Relaxed point defects in Ba3InScO5Cu2Te2 (C2/m)

Each is one defect in a periodic cell, named by the atoms that it adds and removes. Nearby atoms may have rearranged, and its site needn't be the most stable one. Unless it was free, the lattice is the bulk crystal's, which may come from another functional.

One Te vacancy (Ba18Cu12In6O30Sc6Te11, charge +2), loosely relaxed in r2SCAN:
83
Lattice="1.1562 -4.2683 -8.45 -1.1562 -8.5367 8.45 -14.6753 -6.4025 -0.1014" pbc="T T T"
O -1.411 -6.407 -6.667
Sc -1.12 -4.276 -6.627
O 0.797 -4.274 -6.36
In -11.852 -10.674 -6.162
O -11.497 -8.563 -6.11
Cu -6.342 -7.958 -5.192
Ba -3.302 -6.396 -4.798
O -1.675 -8.544 -4.581
O -1.662 -4.271 -4.578
Ba 0.551 -6.421 -4.214
O -11.806 -10.677 -3.994
Ba -10.219 -12.831 -3.759
Ba -10.226 -8.534 -3.76
Cu -6.949 -6.29 -3.31
Te -5.417 -8.517 -2.912
Te -5.344 -4.278 -2.891
Cu -6.66 -10.691 -2.605
O -1.97 -10.677 -2.441
In -1.742 -8.547 -2.41
O -1.938 -6.408 -2.443
In -1.733 -4.27 -2.403
O -14.356 -14.955 -2.219
O -14.339 -10.664 -2.238
Sc -12.442 -14.947 -1.943
O -12.152 -12.814 -1.906
Sc -12.424 -10.675 -1.944
O -12.127 -8.538 -1.889
Te -8.861 -10.672 -1.452
Te -8.702 -14.933 -1.423
Te -8.8 -6.407 -1.423
Cu -7.253 -8.59 -1.003
Cu -7.203 -4.254 -1.043
Cu -7.228 -12.757 -0.949
Ba -3.896 -10.682 -0.527
Ba -3.849 -6.405 -0.537
Ba -3.93 -2.134 -0.528
O -2.272 -12.809 -0.294
O -2.246 -8.548 -0.29
O -2.239 -4.268 -0.288
Ba -0.024 -10.662 -0.021
Ba -0.004 -6.408 0.002
Ba -0.059 -2.151 -0.026
O -12.446 -14.958 0.184
O -12.442 -10.664 0.176
O -12.385 -6.401 0.212
Ba -10.786 -17.056 0.412
Ba -10.807 -12.826 0.415
Ba -10.804 -8.539 0.422
Cu -7.156 -6.403 0.467
Cu -7.495 -10.677 0.797
Cu -7.495 -14.927 0.902
Te -6.01 -12.794 1.34
Te -6.028 -8.522 1.301
Te -6.027 -4.296 1.309
O -2.564 -10.676 1.783
Sc -2.247 -8.546 1.835
O -2.521 -6.409 1.793
Sc -2.25 -4.269 1.836
O -0.329 -8.596 2.11
O -0.33 -4.22 2.108
In -12.949 -14.954 2.304
O -12.762 -12.811 2.327
In -12.947 -10.667 2.292
O -12.658 -8.518 2.344
Te -9.379 -14.915 2.805
Te -9.363 -10.701 2.751
Cu -7.812 -12.807 3.306
Cu -7.504 -9.111 3.25
Ba -4.458 -10.685 3.657
Ba -4.496 -6.41 3.66
O -2.818 -8.541 3.872
Ba -0.615 -10.661 4.233
Ba -0.601 -6.408 4.21
O -13.026 -14.956 4.48
O -13.02 -10.663 4.468
Ba -11.389 -12.798 4.708
Cu -8.087 -10.773 5.096
Te -6.564 -8.568 5.532
O -3.116 -10.675 6.016
In -2.899 -8.54 6.047
O -15.51 -14.945 6.266
Sc -13.589 -14.938 6.52
O -13.303 -12.807 6.57

One Te vacancy (Ba18Cu12In6O30Sc6Te11, charge -2), loosely relaxed in r2SCAN:
83
Lattice="1.1562 -4.2683 -8.45 -1.1562 -8.5367 8.45 -14.6753 -6.4025 -0.1014" pbc="T T T"
O -1.294 -6.414 -6.639
Sc -0.991 -4.269 -6.604
O -13.749 -10.67 -6.445
In -11.466 -10.668 -6.143
Cu -6.726 -8.599 -5.114
Ba -3.292 -6.409 -4.793
O -1.671 -8.559 -4.578
O -1.579 -4.27 -4.562
Ba -13.991 -12.729 -4.377
Ba -13.987 -8.604 -4.385
Ba -10.227 -12.75 -3.881
O -12.079 -10.672 -3.884
Ba -10.209 -8.58 -3.864
Cu -6.975 -10.694 -3.82
Cu -6.877 -6.412 -3.353
Te -5.369 -8.542 -2.875
Te -5.364 -4.261 -2.887
O -1.967 -10.68 -2.432
In -1.742 -8.537 -2.4
O -1.973 -6.396 -2.421
In -1.741 -4.258 -2.379
O -14.349 -14.944 -2.212
Sc -12.41 -14.94 -1.959
O -14.391 -10.659 -2.03
O -12.132 -12.811 -1.913
Sc -12.439 -10.661 -1.897
O -12.098 -8.538 -1.91
Te -8.657 -10.687 -1.608
Te -8.709 -14.924 -1.509
Te -8.664 -6.412 -1.358
Cu -7.211 -8.587 -0.98
Cu -7.234 -4.228 -0.972
Cu -7.223 -12.809 -0.907
Ba -3.876 -10.67 -0.504
Ba -3.992 -6.409 -0.531
Ba -3.889 -2.137 -0.489
O -2.175 -12.808 -0.28
O -2.273 -8.516 -0.289
O -2.336 -4.294 -0.28
Ba -14.577 -17.155 -0.058
Ba -0.041 -6.419 -0.065
Ba -14.584 -8.468 -0.044
O -12.61 -6.405 -0.012
O -12.381 -14.927 0.146
O -12.318 -10.676 0.204
Ba -10.715 -12.797 0.382
Ba -10.81 -17.132 0.456
Ba -10.789 -8.481 0.454
Cu -7.451 -10.674 0.713
Cu -7.463 -14.941 0.775
Te -6.048 -8.528 1.343
Te -6.059 -4.299 1.343
Te -5.984 -12.801 1.365
O -2.452 -10.664 1.798
Sc -2.262 -8.498 1.83
O -2.672 -6.405 1.776
Sc -2.262 -4.312 1.826
O -0.354 -8.293 2.107
O -0.347 -4.519 2.057
Cu -7.579 -6.428 2.205
O -12.953 -16.946 2.255
In -12.949 -14.874 2.259
O -12.555 -12.807 2.325
In -12.953 -10.74 2.281
O -12.961 -8.667 2.284
Te -9.239 -10.639 2.733
Te -9.245 -14.99 2.777
Cu -7.816 -12.81 3.32
Cu -7.838 -8.527 3.363
Ba -4.463 -10.674 3.643
Ba -4.536 -6.404 3.68
O -2.885 -8.523 3.843
Ba -0.614 -6.394 4.255
O -12.94 -14.931 4.429
O -12.995 -10.692 4.47
Ba -11.303 -12.831 4.687
Cu -7.99 -10.662 5.036
Te -6.526 -8.54 5.631
O -15.498 -14.952 6.049
O -3.183 -10.676 6.013
In -2.895 -8.554 6.024
Sc -13.577 -14.953 6.43
O -13.283 -12.801 6.529

One Te vacancy (Ba18Cu12In6O30Sc6Te11, charge +1, atomic moments summing to 0.4 μB), loosely relaxed in r2SCAN:
83
Lattice="1.1562 -4.2683 -8.45 -1.1562 -8.5367 8.45 -14.6753 -6.4025 -0.1014" pbc="T T T"
O -1.366 -6.406 -6.66
Sc -1.044 -4.274 -6.616
O -13.806 -10.675 -6.442
In -11.713 -10.674 -6.143
O -11.646 -8.499 -6.138
Cu -6.374 -8.013 -5.21
Ba -3.273 -6.39 -4.803
O -1.69 -8.555 -4.583
O -1.629 -4.268 -4.574
Ba -14.072 -12.791 -4.326
Ba -14.075 -8.56 -4.338
O -11.928 -10.676 -3.941
Ba -10.215 -12.797 -3.79
Ba -10.223 -8.572 -3.804
Cu -6.937 -6.294 -3.312
Te -5.423 -8.52 -2.921
Te -5.341 -4.268 -2.901
Cu -6.681 -10.692 -2.601
O -1.979 -10.68 -2.455
In -1.73 -8.547 -2.409
O -1.952 -6.405 -2.442
In -1.732 -4.263 -2.392
O -14.349 -14.956 -2.219
O -14.361 -10.657 -2.15
Sc -12.429 -14.946 -1.94
O -12.145 -12.811 -1.9
Sc -12.433 -10.664 -1.913
O -12.114 -8.538 -1.888
Te -8.711 -14.929 -1.419
Te -8.876 -10.664 -1.436
Te -8.796 -6.424 -1.429
Cu -7.22 -4.266 -1.062
Cu -7.232 -12.762 -0.962
Cu -7.258 -8.586 -1.002
Ba -3.855 -10.688 -0.521
Ba -3.87 -6.4 -0.545
Ba -3.908 -2.126 -0.515
O -2.228 -12.812 -0.288
O -2.26 -8.536 -0.297
O -2.279 -4.273 -0.286
Ba -14.652 -17.09 -0.098
Ba -14.67 -8.529 -0.085
Ba 0.001 -6.41 -0.014
O -12.496 -6.398 0.128
O -12.434 -14.957 0.181
O -12.409 -10.669 0.199
Ba -10.793 -17.09 0.447
Ba -10.801 -12.837 0.416
Ba -10.826 -8.501 0.472
Cu -7.165 -6.395 0.485
Cu -7.507 -10.695 0.796
Cu -7.499 -14.922 0.905
Te -6.01 -12.8 1.337
Te -6.018 -8.53 1.29
Te -6.021 -4.282 1.294
O -2.517 -10.675 1.79
Sc -2.254 -8.525 1.833
O -2.597 -6.409 1.784
Sc -2.259 -4.289 1.833
O -0.345 -8.459 2.115
O -0.347 -4.356 2.105
In -12.959 -14.919 2.299
O -12.694 -12.81 2.34
In -12.96 -10.7 2.299
O -12.809 -8.583 2.333
Te -9.37 -14.922 2.808
Te -9.361 -10.693 2.774
Cu -7.507 -9.082 3.241
Cu -7.82 -12.801 3.308
Ba -4.438 -10.689 3.649
Ba -4.526 -6.411 3.656
O -2.856 -8.533 3.856
Ba -0.595 -6.406 4.228
O -12.984 -14.954 4.472
O -13.007 -10.66 4.48
Ba -11.38 -12.786 4.708
Cu -8.087 -10.761 5.102
Te -6.565 -8.566 5.532
O -3.151 -10.672 6.011
In -2.895 -8.545 6.035
O -15.508 -14.951 6.173
Sc -13.591 -14.95 6.489
O -13.293 -12.809 6.57

One Te vacancy (Ba18Cu12In6O30Sc6Te11, charge -1, atomic moments summing to 0.6 μB), relaxed in r2SCAN:
83
Lattice="1.1562 -4.2683 -8.45 -1.1562 -8.5367 8.45 -14.6753 -6.4025 -0.1014" pbc="T T T"
O -1.327 -6.411 -6.646
Sc -1.043 -4.269 -6.61
O -13.793 -10.67 -6.451
In -11.674 -10.67 -6.16
Cu -6.739 -8.59 -5.133
Ba -3.322 -6.419 -4.793
O -1.651 -8.551 -4.575
O -1.616 -4.268 -4.572
Ba -14.046 -12.781 -4.344
Ba -14.043 -8.562 -4.35
O -11.962 -10.667 -3.943
Cu -6.996 -10.696 -3.853
Ba -10.201 -12.768 -3.846
Ba -10.183 -8.563 -3.815
Cu -6.881 -6.406 -3.349
Te -5.388 -8.555 -2.892
Te -5.363 -4.263 -2.882
O -1.951 -10.676 -2.427
In -1.743 -8.536 -2.4
O -1.951 -6.399 -2.425
In -1.739 -4.264 -2.393
O -14.347 -14.946 -2.208
O -14.361 -10.661 -2.133
Sc -12.408 -14.944 -1.954
O -12.133 -12.81 -1.916
Sc -12.418 -10.667 -1.924
O -12.109 -8.539 -1.905
Te -8.655 -10.686 -1.593
Te -8.722 -14.925 -1.502
Te -8.671 -6.412 -1.358
Cu -7.21 -8.584 -0.982
Cu -7.228 -4.228 -0.979
Cu -7.224 -12.813 -0.909
Ba -3.904 -10.665 -0.514
Ba -3.971 -6.41 -0.525
Ba -3.913 -2.137 -0.501
O -2.216 -12.808 -0.278
O -2.26 -8.525 -0.287
O -2.287 -4.282 -0.284
Ba -14.625 -17.103 -0.097
Ba -14.627 -8.511 -0.082
Ba -0.021 -6.41 -0.035
O -12.504 -6.408 0.083
O -12.388 -14.939 0.156
O -12.371 -10.673 0.182
Ba -10.764 -17.116 0.445
Ba -10.725 -12.8 0.386
Ba -10.757 -8.508 0.435
Cu -7.449 -10.667 0.725
Cu -7.461 -14.942 0.775
Te -6.051 -8.508 1.34
Te -6.058 -4.306 1.337
Te -5.988 -12.803 1.363
O -2.488 -10.667 1.798
Sc -2.252 -8.518 1.828
O -2.601 -6.407 1.784
Sc -2.253 -4.297 1.828
O -0.331 -8.417 2.085
O -0.331 -4.398 2.078
Cu -7.598 -6.417 2.18
O -12.824 -17.011 2.287
In -12.934 -14.905 2.268
O -12.623 -12.809 2.32
In -12.936 -10.713 2.283
O -12.835 -8.604 2.294
Te -9.25 -10.646 2.736
Te -9.249 -14.975 2.776
Cu -7.814 -12.808 3.32
Cu -7.868 -8.528 3.314
Ba -4.486 -10.66 3.651
Ba -4.509 -6.406 3.671
O -2.827 -8.529 3.864
Ba -0.584 -6.406 4.23
O -12.993 -14.939 4.442
O -13.002 -10.686 4.464
Ba -11.308 -12.833 4.69
Cu -8.001 -10.666 5.035
Te -6.563 -8.526 5.59
O -3.138 -10.673 6.02
In -2.897 -8.545 6.043
O -15.501 -14.951 6.166
Sc -13.569 -14.949 6.467
O -13.284 -12.809 6.54

One Ba vacancy (Ba17Cu12In6O30Sc6Te12, charge -2), relaxed in r2SCAN:
83
Lattice="1.1562 -4.2683 -8.45 -1.1562 -8.5367 8.45 -14.6753 -6.4025 -0.1014" pbc="T T T"
O -1.397 -6.393 -6.652
Sc -1.077 -4.27 -6.608
O 0.854 -4.278 -6.359
In -11.738 -10.677 -6.164
O -11.512 -8.549 -6.149
Te -8.129 -10.68 -5.705
Cu -6.67 -8.527 -5.136
Ba -3.327 -6.392 -4.78
O -1.627 -8.519 -4.56
O -1.658 -4.265 -4.569
Ba -14.056 -12.84 -4.323
O -11.848 -10.677 -3.987
Ba -10.187 -12.851 -3.772
Ba -10.188 -8.498 -3.784
Cu -6.854 -10.646 -3.448
Cu -6.873 -6.396 -3.44
Te -5.388 -8.527 -2.851
Te -5.37 -4.262 -2.854
O -1.93 -10.674 -2.398
In -1.718 -8.531 -2.383
O -1.994 -6.395 -2.432
In -1.724 -4.269 -2.388
O -14.331 -10.661 -2.19
O -14.353 -14.843 -2.105
Sc -12.403 -14.977 -1.961
O -12.095 -12.791 -1.881
Sc -12.391 -10.673 -1.933
O -12.084 -8.556 -1.894
Te -8.719 -14.997 -1.539
Te -8.663 -10.683 -1.488
Te -8.707 -6.356 -1.535
Cu -7.288 -12.883 -0.889
Cu -7.267 -8.478 -0.883
Cu -7.204 -4.262 -0.898
Ba -3.925 -10.674 -0.503
Ba -3.913 -6.396 -0.504
Ba -3.924 -2.131 -0.508
O -2.273 -12.805 -0.276
O -2.294 -8.541 -0.282
O -2.264 -4.262 -0.279
Ba -14.611 -17.068 -0.112
Ba -14.613 -12.815 -0.081
Ba -14.596 -8.542 -0.091
O -12.354 -14.951 0.183
O -12.383 -10.652 0.183
O -12.381 -6.429 0.174
Ba -10.743 -17.08 0.36
Ba -10.755 -12.82 0.44
Ba -10.715 -8.54 0.406
Cu -7.537 -14.939 0.773
Cu -7.482 -6.378 0.751
Cu -7.514 -10.616 0.85
Te -6.02 -12.795 1.372
Te -5.987 -8.515 1.382
Te -5.986 -4.262 1.382
O -2.553 -10.68 1.8
Sc -2.217 -8.547 1.834
O -2.489 -6.402 1.796
Sc -2.215 -4.258 1.839
O -0.295 -8.635 2.018
O -0.298 -4.169 2.045
O -12.941 -12.809 2.16
In -12.883 -14.924 2.314
In -12.887 -10.699 2.326
O -12.665 -8.54 2.316
Te -9.326 -14.939 2.764
Te -9.339 -10.719 2.785
Cu -7.845 -12.84 3.347
Cu -7.841 -8.579 3.314
Ba -4.487 -10.674 3.665
Ba -4.414 -6.402 3.682
O -2.78 -8.556 3.885
Ba -15.209 -17.047 4.127
Ba -14.981 -12.809 4.134
O -13.227 -15.054 4.427
O -13.229 -10.563 4.442
Cu -8.023 -10.662 5.013
Te -6.557 -8.529 5.592
O -3.153 -10.679 6.02
In -2.87 -8.546 6.065
O -15.504 -15.061 6.318
Sc -13.559 -14.916 6.477
O -13.54 -12.814 6.596

One Cu vacancy (Ba18Cu11In6O30Sc6Te12, charge -1), relaxed in r2SCAN:
83
Lattice="1.1562 -4.2683 -8.45 -1.1562 -8.5367 8.45 -14.6753 -6.4025 -0.1014" pbc="T T T"
O -1.374 -6.4 -6.646
Sc -1.088 -4.268 -6.606
O 0.837 -4.267 -6.33
In -11.761 -10.675 -6.153
O -11.561 -8.54 -6.127
Te -8.079 -10.675 -5.627
Cu -6.632 -8.507 -5.151
Ba -3.342 -6.404 -4.765
O -1.661 -8.54 -4.571
O -1.658 -4.266 -4.568
Ba -14.086 -12.804 -4.315
Ba -14.091 -8.541 -4.321
O -11.864 -10.673 -3.978
Ba -10.16 -12.798 -3.776
Ba -10.156 -8.549 -3.777
Cu -6.842 -6.413 -3.419
Te -5.377 -8.54 -2.878
Te -5.388 -4.262 -2.859
O -1.95 -10.674 -2.429
In -1.762 -8.537 -2.398
O -1.921 -6.396 -2.419
In -1.737 -4.266 -2.392
O -14.357 -14.954 -2.211
O -14.341 -10.666 -2.212
Sc -12.428 -14.948 -1.94
O -12.152 -12.812 -1.902
Sc -12.412 -10.668 -1.932
O -12.141 -8.535 -1.899
Te -8.694 -14.947 -1.472
Te -8.722 -10.675 -1.477
Te -8.681 -6.408 -1.473
Cu -7.214 -12.77 -0.955
Cu -7.201 -8.591 -0.974
Cu -7.219 -4.272 -0.905
Ba -3.938 -10.672 -0.536
Ba -3.927 -6.404 -0.532
Ba -3.922 -2.128 -0.529
O -2.233 -12.803 -0.272
O -2.244 -8.538 -0.277
O -2.237 -4.268 -0.276
Ba -14.661 -8.537 -0.1
Ba -0.007 -10.678 -0.007
Ba -0.001 -6.402 -0.007
O -12.434 -14.95 0.175
O -12.452 -10.671 0.183
O -12.452 -6.407 0.17
Ba -10.739 -17.1 0.432
Ba -10.75 -12.801 0.413
Ba -10.728 -8.529 0.435
Cu -7.46 -14.94 0.802
Cu -7.483 -10.662 0.788
Cu -7.489 -6.402 0.835
Te -5.981 -8.538 1.342
Te -5.994 -12.802 1.364
Te -5.961 -4.262 1.355
O -2.535 -10.672 1.798
Sc -2.254 -8.539 1.837
O -2.536 -6.405 1.803
Sc -2.257 -4.269 1.841
O -0.327 -8.538 2.106
O -0.331 -4.276 2.119
In -12.93 -14.944 2.291
O -12.719 -12.811 2.321
In -12.933 -10.677 2.297
O -12.723 -8.542 2.327
Te -9.29 -14.933 2.753
Te -9.3 -10.692 2.765
Cu -7.805 -12.81 3.321
Cu -7.797 -8.581 3.292
Ba -4.503 -10.663 3.68
Ba -4.534 -6.406 3.676
O -2.815 -8.534 3.876
Ba -0.604 -6.406 4.226
O -13.021 -14.947 4.464
O -13.022 -10.677 4.47
Ba -11.345 -12.816 4.675
Cu -8.004 -10.649 5.024
Te -6.545 -8.528 5.58
O -3.089 -10.675 6.027
In -2.916 -8.54 6.051
O -15.511 -14.937 6.228
Sc -13.584 -14.944 6.504
O -13.294 -12.813 6.552

One Sc vacancy (Ba18Cu12In6O30Sc5Te12, charge -3), relaxed in r2SCAN:
83
Lattice="1.1562 -4.2683 -8.45 -1.1562 -8.5367 8.45 -14.6753 -6.4025 -0.1014" pbc="T T T"
O -1.43 -6.401 -6.65
Sc -1.087 -4.285 -6.619
O 0.816 -4.157 -6.377
In -11.775 -10.667 -6.254
O -11.519 -8.499 -6.13
Te -8.135 -10.709 -5.726
Cu -6.685 -8.554 -5.129
Ba -3.294 -6.414 -4.759
O -1.713 -8.573 -4.569
O -1.708 -4.264 -4.589
O -11.875 -10.66 -4.195
Ba -13.897 -12.565 -4.072
Ba -13.912 -8.733 -4.126
Ba -10.305 -12.712 -3.721
Ba -10.308 -8.622 -3.713
Cu -6.858 -10.666 -3.48
Cu -6.871 -6.389 -3.438
Te -5.393 -8.521 -2.866
Te -5.361 -4.264 -2.847
O -2.09 -10.667 -2.43
In -1.743 -8.552 -2.388
O -1.984 -6.431 -2.414
In -1.789 -4.266 -2.392
O -14.372 -15.126 -2.214
O 0.227 -4.27 -2.114
Sc -12.431 -15.04 -1.934
O -12.177 -13.062 -1.924
O -12.182 -8.284 -1.915
Te -8.677 -14.936 -1.491
Te -8.588 -10.683 -1.475
Te -8.677 -6.416 -1.487
Cu -7.192 -12.837 -0.866
Cu -7.206 -8.53 -0.888
Cu -7.214 -4.267 -0.904
Ba -3.963 -10.662 -0.508
Ba -3.885 -6.414 -0.489
Ba -3.888 -2.121 -0.502
O -2.317 -12.764 -0.281
Ba -14.413 -8.775 -0.289
O -2.295 -8.569 -0.276
O -2.319 -4.267 -0.263
Ba -14.437 -12.615 -0.242
Ba -0.068 -10.653 0.058
O -12.424 -14.986 0.184
O -12.388 -6.35 0.171
Ba -10.859 -12.728 0.298
Ba -10.855 -8.637 0.302
Ba -10.728 -17.06 0.442
O -12.487 -10.683 0.362
Cu -7.463 -14.933 0.791
Cu -7.442 -10.681 0.839
Cu -7.451 -6.389 0.787
Te -5.965 -12.815 1.41
Te -5.977 -8.527 1.394
Te -5.984 -4.258 1.378
O -2.582 -10.658 1.774
Sc -2.244 -8.531 1.844
O -2.597 -6.407 1.826
Sc -2.247 -4.249 1.858
O -0.333 -8.526 2.093
O -0.346 -4.38 2.116
In -12.941 -14.938 2.284
O -12.675 -12.84 2.319
O -12.723 -8.536 2.312
In -12.956 -10.673 2.369
Te -9.289 -14.934 2.745
Te -9.292 -10.66 2.758
Cu -7.805 -12.8 3.337
Cu -7.809 -8.553 3.344
Ba -4.437 -10.651 3.677
Ba -4.525 -6.402 3.678
O -2.843 -8.495 3.882
Ba -0.621 -6.418 4.15
O -13.022 -14.895 4.447
O -12.993 -10.73 4.468
Ba -11.311 -12.822 4.639
Cu -8.016 -10.66 5.012
Te -6.532 -8.542 5.603
O -3.131 -10.637 6.031
In -2.9 -8.515 6.066
O -15.532 -14.743 6.258
Sc -13.586 -14.842 6.493
O -13.089 -12.807 6.57

One In vacancy (Ba18Cu12In5O30Sc6Te12, charge -3), loosely relaxed in r2SCAN:
83
Lattice="1.1562 -4.2683 -8.45 -1.1562 -8.5367 8.45 -14.6753 -6.4025 -0.1014" pbc="T T T"
O -1.388 -6.43 -6.638
Sc -1.154 -4.266 -6.608
O 0.716 -4.267 -6.35
Te -8.021 -10.685 -5.693
Cu -6.633 -8.531 -5.103
Ba -3.298 -6.415 -4.748
O -1.704 -8.569 -4.569
O -1.703 -4.266 -4.551
Ba -13.841 -8.758 -4.501
Ba -13.868 -12.614 -4.445
Ba -10.286 -12.711 -3.9
Ba -10.288 -8.645 -3.916
O -11.892 -10.681 -3.796
Cu -6.858 -10.687 -3.39
Cu -6.869 -6.4 -3.435
Te -5.384 -8.533 -2.831
Te -5.4 -4.259 -2.847
O -2.016 -10.665 -2.457
In -1.723 -8.532 -2.386
O -2.026 -6.4 -2.394
In -1.726 -4.249 -2.371
O -14.351 -14.937 -2.216
O -14.365 -10.763 -2.198
Sc -12.422 -14.939 -1.95
O -12.111 -12.828 -1.891
Sc -12.437 -10.661 -1.883
O -12.154 -8.537 -1.913
Te -8.707 -14.931 -1.495
Te -8.705 -10.659 -1.471
Te -8.703 -6.445 -1.506
Cu -7.225 -12.804 -0.884
Cu -7.223 -8.546 -0.888
Cu -7.269 -4.292 -0.906
Ba -3.869 -10.653 -0.511
Ba -3.952 -6.401 -0.511
Ba -3.888 -2.146 -0.499
O -2.271 -12.801 -0.289
O -2.279 -8.498 -0.276
O -2.299 -4.301 -0.272
Ba -0.019 -6.415 -0.058
O -12.414 -6.396 -0.026
Ba -14.481 -17.265 0.074
O -12.405 -14.906 0.149
Ba -14.476 -8.306 0.139
O -12.372 -10.708 0.203
Ba -10.727 -12.813 0.376
Ba -10.893 -17.168 0.484
Ba -10.89 -8.437 0.494
Cu -7.465 -14.93 0.774
Cu -7.451 -10.673 0.795
Cu -7.446 -6.396 0.76
Te -5.954 -12.805 1.383
Te -5.967 -8.549 1.379
Te -5.985 -4.245 1.363
O -2.539 -10.638 1.808
Sc -2.255 -8.509 1.849
O -2.646 -6.398 1.795
Sc -2.251 -4.289 1.846
O -0.346 -8.34 2.115
O -0.343 -4.462 2.108
O -12.825 -16.911 2.287
In -12.938 -14.868 2.271
O -12.573 -12.805 2.331
In -12.94 -10.741 2.299
O -12.826 -8.697 2.31
Te -9.266 -14.952 2.739
Te -9.27 -10.667 2.743
Cu -7.801 -12.808 3.324
Cu -7.776 -8.571 3.366
Ba -4.468 -10.654 3.687
Ba -4.535 -6.399 3.679
O -2.879 -8.497 3.87
Ba -0.613 -6.387 4.274
O -12.95 -14.905 4.443
O -12.994 -10.704 4.487
Ba -11.317 -12.802 4.696
Cu -8.026 -10.657 5.015
Te -6.529 -8.545 5.639
O -3.208 -10.669 6.021
In -2.882 -8.549 6.047
O -15.518 -14.848 6.214
Sc -13.576 -14.949 6.434
O -13.26 -12.783 6.528

One interstitial O atom (Ba18Cu12In6O31Sc6Te12, charge -2), relaxed in r2SCAN:
85
Lattice="1.1562 -4.2683 -8.45 -1.1562 -8.5367 8.45 -14.6753 -6.4025 -0.1014" pbc="T T T"
O -1.124 -6.321 -6.625
Sc -1.035 -4.233 -6.615
O -13.782 -10.506 -6.456
In -11.721 -10.65 -6.159
O -11.437 -8.531 -6.128
Te -8.245 -10.735 -5.615
Cu -6.786 -8.539 -5.046
Ba -3.289 -6.577 -4.931
O -1.658 -4.267 -4.597
O -1.34 -8.512 -4.415
Ba -14.078 -8.522 -4.303
Ba 0.583 -6.43 -4.274
O -11.863 -10.659 -3.975
Ba -10.226 -12.793 -3.772
Ba -10.212 -8.558 -3.767
Cu -6.838 -10.669 -3.41
Cu -6.914 -6.337 -3.362
Te -5.275 -4.297 -2.985
Te -5.413 -8.496 -2.858
O -1.978 -10.638 -2.429
O -2.088 -6.393 -2.432
In -1.735 -4.29 -2.436
O -14.336 -10.695 -2.282
In -1.713 -8.491 -2.308
O -14.338 -14.9 -1.988
Sc -12.405 -14.91 -1.877
O -12.115 -12.785 -1.874
Sc -12.435 -10.679 -1.948
O -12.167 -8.54 -1.904
Te -8.787 -14.84 -1.521
Te -8.685 -10.662 -1.459
Te -8.821 -6.481 -1.532
Cu -7.392 -4.269 -1.537
Cu -7.187 -12.777 -0.931
Cu -7.225 -8.539 -0.897
Ba -3.898 -10.645 -0.53
Ba -3.945 -2.313 -0.352
O -2.292 -12.812 -0.277
Ba -3.952 -6.216 -0.331
O -2.024 -4.268 -0.309
O -2.317 -8.487 -0.24
Ba -14.569 -17.069 -0.082
Ba -0.049 -2.176 0.014
Ba -0.015 -6.339 0.07
O -12.303 -14.934 0.215
O -12.388 -10.663 0.169
O -12.375 -6.389 0.18
Ba -10.596 -17.064 0.442
Ba -10.751 -12.773 0.43
Ba -10.777 -8.544 0.407
Cu -7.457 -10.664 0.814
Cu -7.713 -6.665 0.822
Cu -7.72 -14.585 0.874
Te -6.861 -4.225 1.032
Te -5.927 -12.771 1.353
Te -5.968 -8.521 1.388
O -4.127 -4.282 1.706
O -2.574 -10.655 1.795
Sc -2.178 -8.545 1.858
O -2.261 -6.463 1.87
Sc -2.208 -4.259 1.862
O -14.922 -15.091 1.976
O -14.874 -10.651 1.989
In -12.863 -14.942 2.311
O -12.707 -12.801 2.336
In -12.873 -10.66 2.309
O -12.705 -8.517 2.319
Te -9.255 -10.666 2.795
Te -9.435 -14.878 2.863
Cu -7.805 -12.852 3.22
Cu -7.789 -8.513 3.329
Ba -4.439 -6.208 3.544
Ba -4.453 -10.642 3.682
O -2.788 -8.517 3.896
Ba -0.61 -6.349 4.224
O -13.058 -14.945 4.483
O -13.05 -10.652 4.501
Ba -11.406 -12.773 4.712
Cu -8.01 -10.734 5.117
Te -6.507 -8.542 5.595
O -3.136 -10.675 6.042
In -2.923 -8.522 6.071
O -15.52 -14.927 6.291
Sc -13.586 -14.929 6.527
O -13.307 -12.793 6.582
